Relaxed point defects in ZnBeS2 (R3m)

Each is one defect in a periodic cell, named by the atoms that it adds and removes. Nearby atoms may have rearranged, and its site needn't be the most stable one. Unless it was free, the lattice is the bulk crystal's, which may come from another functional.

Ge in place of one S atom (Be12GeS23Zn12, charge +2), relaxed in r2SCAN:
48
Lattice="-7.2584 2.0953 -5.9561 -1.8146 -7.3336 -5.9561 -9.073 1.0477 5.9561" pbc="T T T"
Ge -8.871 -5.206 -9.033
Be -9.143 -2.941 -8.814
S -12.705 -3.13 -6.856
S -5.418 -3.146 -6.865
S -3.677 -6.226 -6.847
S -7.218 -0.047 -6.84
S -9.06 -3.033 -6.745
Zn -14.496 -4.206 -5.962
Zn -10.896 -4.109 -5.939
Zn -7.23 -4.111 -5.913
Zn -9.105 -0.929 -5.914
S -14.539 -4.229 -3.659
S -5.407 -1.19 -3.661
S -10.987 2.093 -3.683
S -10.911 -4.226 -3.639
S -7.265 -4.203 -3.629
S -3.654 -4.185 -3.62
S -16.351 -1.057 -3.618
S -12.736 -1.073 -3.646
S -9.136 -1.113 -3.631
Be -12.719 -5.243 -3.012
Be -9.062 -5.23 -3.014
Be -5.458 -5.213 -2.966
Be -10.956 -2.159 -3
Be -14.534 -2.108 -2.988
Be -7.245 -2.139 -2.963
Be -3.61 -2.139 -3.014
Be -5.25 0.753 -3.025
Be -12.789 1.022 -3.019
Be -9.682 0.71 -2.9
S -8.893 1.185 -1.117
S -9.014 -5.19 -0.901
S -10.859 -2.07 -0.909
S -7.254 -2.093 -0.896
S -3.642 -2.065 -0.921
S -12.65 1.058 -0.931
S -5.474 1.123 -0.945
Zn -12.671 -3.083 0.035
Zn -9.074 -3.107 0.035
Zn -5.442 -3.137 0.003
Zn -14.437 -0.014 -0.009
Zn -10.866 0.007 -0.004
Zn -7.231 -0.031 -0.004
Zn -3.648 -0.002 -0.032
S -10.861 0.001 2.3
S -7.295 0.001 2.3
Be -9.071 -1.071 2.951
Zn -9.066 1.062 5.423

Ge in place of one S atom (Be12GeS23Zn12, charge +4), loosely relaxed in r2SCAN:
48
Lattice="-7.2584 2.0953 -5.9561 -1.8146 -7.3336 -5.9561 -9.073 1.0477 5.9561" pbc="T T T"
Be -9.056 -2.435 -8.859
Ge -9.088 -5.263 -8.279
S -3.706 -6.241 -6.865
S -9.069 -3.234 -6.947
S -12.728 -3.13 -6.886
S -5.404 -3.122 -6.884
S -7.255 -0.095 -6.868
Zn -14.521 -4.216 -5.989
Zn -11.017 -4.128 -5.887
Zn -7.125 -4.125 -5.901
Zn -12.735 -1.067 -5.938
Zn -9.117 -0.93 -5.927
S -14.459 -4.186 -3.683
S -7.245 -4.187 -3.651
S -3.642 -4.154 -3.678
S -12.722 -1.062 -3.653
S -9.113 -1.132 -3.671
S -5.412 -1.084 -3.678
S -16.295 -1.006 -3.685
S -10.974 2.094 -3.666
S -10.873 -4.219 -3.634
Be -12.67 -5.222 -3.025
Be -9.035 -5.222 -3.011
Be -5.455 -5.206 -2.983
Be -10.954 -2.155 -3.022
Be -14.491 -2.084 -2.99
Be -7.235 -2.123 -2.986
Be -3.626 -2.101 -3.041
Be -12.783 1.013 -3.021
Be -9.722 0.667 -2.884
Be -4.814 0.698 -2.9
S -9.012 1.079 -0.991
S -5.513 1.08 -0.984
S -9.042 -5.224 -0.913
S -10.855 -2.072 -0.943
S -7.257 -2.13 -0.933
S -3.665 -2.126 -0.948
S -12.664 1.057 -0.942
Zn -12.655 -3.091 -0.031
Zn -9.091 -3.139 -0.036
Zn -3.533 -0.118 0.037
Zn -14.449 0.012 -0.029
Zn -7.272 -0.152 0.073
Zn -11.024 -0.082 0.078
S -10.874 0.005 2.333
S -7.273 0.019 2.323
Be -9.041 -1.036 2.93
Zn -9.1 1.026 5.405

Ge in place of one S atom (Be12GeS23Zn12, charge +3, atomic moments summing to 0.5 μB), relaxed in r2SCAN:
48
Lattice="-7.2584 2.0953 -5.9561 -1.8146 -7.3336 -5.9561 -9.073 1.0477 5.9561" pbc="T T T"
Be -9.083 -2.772 -8.796
Ge -9.004 -5.318 -8.68
S -3.694 -6.226 -6.856
S -12.707 -3.126 -6.865
S -5.39 -3.128 -6.866
S -9.049 -3.069 -6.768
S -7.228 -0.048 -6.842
Zn -14.502 -4.197 -5.971
Zn -10.92 -4.096 -5.928
Zn -7.176 -4.073 -5.898
Zn -12.713 -1.045 -5.946
Zn -9.105 -0.928 -5.924
S -14.511 -4.212 -3.665
S -9.138 -1.127 -3.651
S -5.403 -1.147 -3.666
S -11.005 2.097 -3.69
S -10.898 -4.23 -3.645
S -7.25 -4.19 -3.631
S -3.628 -4.195 -3.629
S -16.333 -1.05 -3.631
S -12.732 -1.068 -3.646
Be -12.699 -5.231 -3.016
Be -9.049 -5.222 -3.01
Be -5.454 -5.212 -2.969
Be -10.958 -2.166 -3.014
Be -14.516 -2.098 -2.983
Be -7.246 -2.127 -2.966
Be -3.608 -2.135 -3.012
Be -5.035 0.73 -2.953
Be -12.801 1.02 -3.026
Be -9.752 0.669 -2.912
S -8.892 1.187 -1.142
S -5.506 1.147 -0.963
S -9.024 -5.201 -0.905
S -10.844 -2.069 -0.922
S -7.255 -2.094 -0.904
S -3.653 -2.079 -0.925
S -12.649 1.07 -0.938
Zn -12.648 -3.089 0.019
Zn -9.07 -3.124 0.018
Zn -7.254 -0.063 0.026
Zn -14.441 0.008 -0.021
Zn -3.616 -0.037 -0.013
Zn -10.98 -0.054 0.06
S -10.867 0.002 2.326
S -7.299 0.011 2.308
Be -9.062 -1.062 2.954
Zn -9.082 1.062 5.424

Ge in place of one S atom (Be25GeS49Zn25, atomic moments summing to 1.1 μB), relaxed in r2SCAN:
100
Lattice="-9.073 -5.2383 5.9561 0 10.4766 5.9561 -9.073 5.2383 -5.9561" pbc="T T T"
Ge -8.962 5.293 -3.587
Be -7.163 4.036 -3.004
Be -9.151 7.496 -3.022
Be -11.072 4.078 -2.942
S -12.698 1.045 -0.896
S -9.071 1.039 -0.894
S -5.433 1.032 -0.893
S -16.292 1.072 -0.919
S -1.836 1.066 -0.913
S -14.514 4.198 -0.898
S -10.882 4.193 -0.893
S -7.232 4.161 -0.9
S -3.626 4.193 -0.897
S -12.709 7.34 -0.894
S -5.461 7.328 -0.903
S -9.085 7.363 -0.915
S -10.895 10.489 -0.895
S -7.259 10.48 -0.897
S -9.069 13.608 -0.902
Zn -14.507 -0.012 0.021
Zn -10.885 -0.007 0.012
Zn -7.251 -0.007 0.007
Zn -12.709 3.138 0.018
Zn -9.047 3.136 -0.002
Zn -5.426 3.13 0.02
Zn -16.333 3.158 0.019
Zn -1.813 3.155 0.018
Zn -10.882 6.311 -0.004
Zn -7.285 6.27 -0.034
Zn -3.646 6.29 0.004
Zn -9.077 9.442 0.016
Zn -5.451 9.419 0.005
Zn -10.89 12.58 0.012
Zn -7.249 12.569 0.021
S -14.474 -0.022 2.322
S -10.88 -0.003 2.323
S -7.266 -0.001 2.32
S -3.66 0.002 2.322
S -12.71 3.137 2.323
S -9.075 3.141 2.316
S -5.453 3.147 2.328
S -16.325 3.194 2.318
S -1.875 3.232 2.32
S -14.515 6.294 2.323
S -10.89 6.284 2.314
S -7.272 6.277 2.296
S -3.642 6.305 2.318
S -12.707 9.42 2.319
S -9.073 9.415 2.325
S -5.432 9.406 2.319
S -10.901 12.535 2.323
S -7.21 12.47 2.323
Be -12.681 -1.057 2.969
Be -9.073 -1.046 2.967
Be -5.468 -1.048 2.97
Be -14.531 2.086 2.967
Be -10.888 2.095 2.967
Be -7.263 2.096 2.972
Be -3.641 2.119 2.979
Be -12.704 5.237 2.967
Be -9.077 5.236 2.963
Be -5.452 5.248 2.962
Be -16.327 5.263 2.969
Be -1.84 5.283 2.969
Be -14.516 8.38 2.967
Be -10.89 8.376 2.969
Be -7.253 8.367 2.961
Be -3.631 8.379 2.961
Be -12.714 11.5 2.971
Be -9.057 11.499 2.979
Be -5.417 11.478 2.969
S -9.073 -1.048 5.057
S -10.898 2.095 5.058
S -7.269 2.095 5.063
S -12.709 5.232 5.058
S -9.08 5.237 5.055
S -5.452 5.242 5.054
S -14.52 8.38 5.056
S -10.895 8.376 5.06
S -7.26 8.377 5.052
S -3.625 8.38 5.053
Zn -9.086 1.048 5.966
Zn -5.451 1.055 5.968
Zn -10.893 4.189 5.965
Zn -7.264 4.193 5.962
Zn -3.636 4.201 5.962
Zn -12.71 7.326 5.964
Zn -9.076 7.333 5.96
Zn -5.443 7.337 5.952
Zn -3.621 10.463 5.967
S -9.08 1.064 8.276
S -10.888 4.19 8.278
S -7.255 4.194 8.274
S -12.694 7.319 8.273
S -9.068 7.335 8.272
S -5.438 7.335 8.264
Be -9.07 3.147 8.916
Be -10.885 6.288 8.908
Be -7.248 6.292 8.903
Zn -9.057 5.267 11.784

Ge in place of one S atom (Be25GeS49Zn25, charge -1, atomic moments summing to 0.6 μB), relaxed in r2SCAN:
100
Lattice="-9.073 -5.2383 5.9561 0 10.4766 5.9561 -9.073 5.2383 -5.9561" pbc="T T T"
Ge -9.12 5.209 -3.551
Be -7.212 4.094 -3.075
Be -9.134 7.419 -3.073
Be -10.956 4.151 -2.91
S -16.246 1.096 -0.967
S -12.696 1.037 -0.895
S -9.056 1.049 -0.896
S -5.412 1.04 -0.894
S -1.776 1.04 -0.899
S -14.524 4.201 -0.895
S -7.245 4.171 -0.93
S -3.63 4.187 -0.899
S -12.695 7.347 -0.895
S -5.455 7.329 -0.895
S -9.083 7.353 -0.928
S -10.88 10.505 -0.895
S -7.265 10.48 -0.899
S -9.063 13.656 -0.9
S -10.952 4.153 -0.819
Zn -14.509 -0.009 0.013
Zn -10.872 0.011 -0.002
Zn -7.232 0.009 -0.005
Zn -3.588 0.002 0.032
Zn -18.006 0.08 0.018
Zn -5.451 3.141 0.011
Zn -1.819 3.128 0.008
Zn -16.336 3.152 0.014
Zn -9.072 3.164 -0.022
Zn -14.502 6.293 -0.001
Zn -10.87 6.276 -0.021
Zn -7.286 6.269 -0.038
Zn -3.64 6.28 -0.004
Zn -12.684 9.446 -0.004
Zn -9.08 9.422 0.01
Zn -5.458 9.428 -0.004
Zn -10.866 12.603 0.029
Zn -7.275 12.577 0.008
Zn -12.754 3.113 0.054
S -14.461 -0.017 2.313
S -10.869 0.002 2.314
S -7.278 0.008 2.312
S -3.691 -0.002 2.339
S -9.078 3.143 2.313
S -5.459 3.145 2.323
S -16.319 3.197 2.313
S -1.872 3.226 2.314
S -14.507 6.299 2.315
S -10.891 6.281 2.314
S -7.27 6.279 2.296
S -3.653 6.308 2.313
S -12.706 9.408 2.313
S -9.078 9.414 2.323
S -5.436 9.398 2.313
S -10.918 12.518 2.338
S -7.213 12.479 2.314
S -12.719 3.133 2.355
Be -12.684 -1.038 2.965
Be -9.071 -1.044 2.97
Be -5.465 -1.031 2.966
Be -14.538 2.083 2.972
Be -10.889 2.096 2.972
Be -7.27 2.102 2.971
Be -3.64 2.098 2.97
Be -16.315 5.248 2.965
Be -12.703 5.237 2.972
Be -9.077 5.236 2.961
Be -5.458 5.24 2.962
Be -1.843 5.273 2.966
Be -14.513 8.381 2.969
Be -10.888 8.368 2.97
Be -7.264 8.369 2.962
Be -3.623 8.385 2.968
Be -12.697 11.498 2.966
Be -9.075 11.514 2.969
Be -5.426 11.483 2.967
S -9.08 -1.046 5.06
S -10.891 2.098 5.063
S -7.26 2.096 5.062
S -12.703 5.236 5.063
S -9.075 5.238 5.054
S -5.443 5.243 5.053
S -14.52 8.375 5.059
S -10.889 8.381 5.062
S -7.255 8.381 5.053
S -3.613 8.391 5.056
Zn -5.424 7.346 5.943
Zn -9.076 1.044 5.966
Zn -10.888 4.192 5.966
Zn -7.255 4.191 5.953
Zn -12.708 7.334 5.966
Zn -9.071 7.338 5.953
S -5.427 7.343 8.249
S -9.072 1.056 8.272
S -10.879 4.195 8.273
S -7.253 4.194 8.263
S -12.693 7.33 8.272
S -9.067 7.337 8.263
Be -9.067 3.142 8.931
Be -10.884 6.292 8.932
Be -7.229 6.303 8.883

Ge in place of one S atom (Be25GeS49Zn25, charge +1, atomic moments summing to 0.6 μB), relaxed in r2SCAN:
100
Lattice="-9.073 -5.2383 5.9561 0 10.4766 5.9561 -9.073 5.2383 -5.9561" pbc="T T T"
Ge -8.97 5.307 -3.386
Be -11.147 4.032 -2.98
Be -7.116 4.019 -3.002
Be -9.139 7.547 -3.011
S -10.851 4.212 -0.952
S -9.073 1.032 -0.901
S -5.447 1.046 -0.894
S -16.265 1.093 -0.878
S -12.69 1.055 -0.897
S -1.876 1.103 -0.888
S -14.499 4.201 -0.899
S -7.257 4.187 -0.908
S -3.639 4.199 -0.9
S -12.715 7.342 -0.902
S -9.075 7.337 -0.912
S -5.444 7.337 -0.91
S -10.889 10.472 -0.895
S -7.257 10.469 -0.898
S -9.059 13.543 -0.885
Zn -12.696 3.145 0.005
Zn -9.064 3.117 -0.008
Zn -5.432 3.136 0.017
Zn -10.905 6.308 -0.009
Zn -7.245 6.295 -0.001
Zn -3.633 6.295 0.003
Zn -9.07 9.44 0.016
Zn -5.437 9.428 0.004
S -14.474 -0.018 2.322
S -10.875 -0.007 2.315
S -7.271 0.001 2.317
S -3.682 -0.003 2.306
S -12.692 3.149 2.307
S -9.082 3.143 2.302
S -5.458 3.145 2.322
S -16.32 3.2 2.322
S -1.872 3.235 2.318
S -14.516 6.303 2.314
S -10.892 6.278 2.301
S -7.26 6.284 2.31
S -3.644 6.307 2.315
S -12.709 9.415 2.316
S -9.078 9.414 2.322
S -5.433 9.406 2.316
S -10.918 12.518 2.308
S -7.211 12.476 2.32
Be -12.672 -1.051 2.968
Be -5.488 -1.051 2.97
Be -9.072 -1.043 2.966
Be -14.512 2.101 2.965
Be -10.885 2.091 2.965
Be -7.273 2.1 2.969
Be -3.649 2.123 2.975
Be -12.705 5.245 2.964
Be -9.075 5.238 2.954
Be -5.45 5.244 2.968
Be -16.318 5.272 2.969
Be -1.844 5.288 2.969
Be -14.513 8.38 2.965
Be -10.891 8.367 2.967
Be -7.257 8.372 2.968
Be -3.634 8.379 2.958
Be -12.728 11.484 2.97
Be -9.061 11.491 2.977
Be -5.416 11.473 2.971
S -9.076 5.238 5.047
S -3.638 8.374 5.05
S -9.066 -1.027 5.056
S -10.897 2.107 5.055
S -7.265 2.106 5.058
S -12.698 5.229 5.054
S -5.454 5.236 5.058
S -14.499 8.381 5.056
S -10.883 8.373 5.057
S -7.266 8.376 5.057
Zn -5.459 7.327 5.95
Zn -10.884 -2.023 5.975
Zn -7.254 -2.032 5.981
Zn -9.085 1.071 5.955
Zn -5.457 1.059 5.961
Zn -10.882 4.196 5.966
Zn -7.27 4.198 5.963
Zn -3.641 4.199 5.962
Zn -16.27 7.307 5.977
Zn -12.689 7.317 5.955
Zn -9.073 7.322 5.962
Zn -1.852 7.314 5.954
Zn -3.66 10.449 5.953
Zn -14.471 10.452 5.979
Zn -10.887 10.461 5.963
Zn -7.257 10.464 5.963
S -9.077 1.06 8.268
S -10.879 4.196 8.283
S -7.262 4.198 8.28
S -12.696 7.326 8.268
S -9.07 7.328 8.279
S -5.448 7.331 8.265
Be -9.068 3.126 8.896
Be -10.902 6.3 8.895
Be -7.24 6.298 8.9
Zn -9.077 5.24 11.361
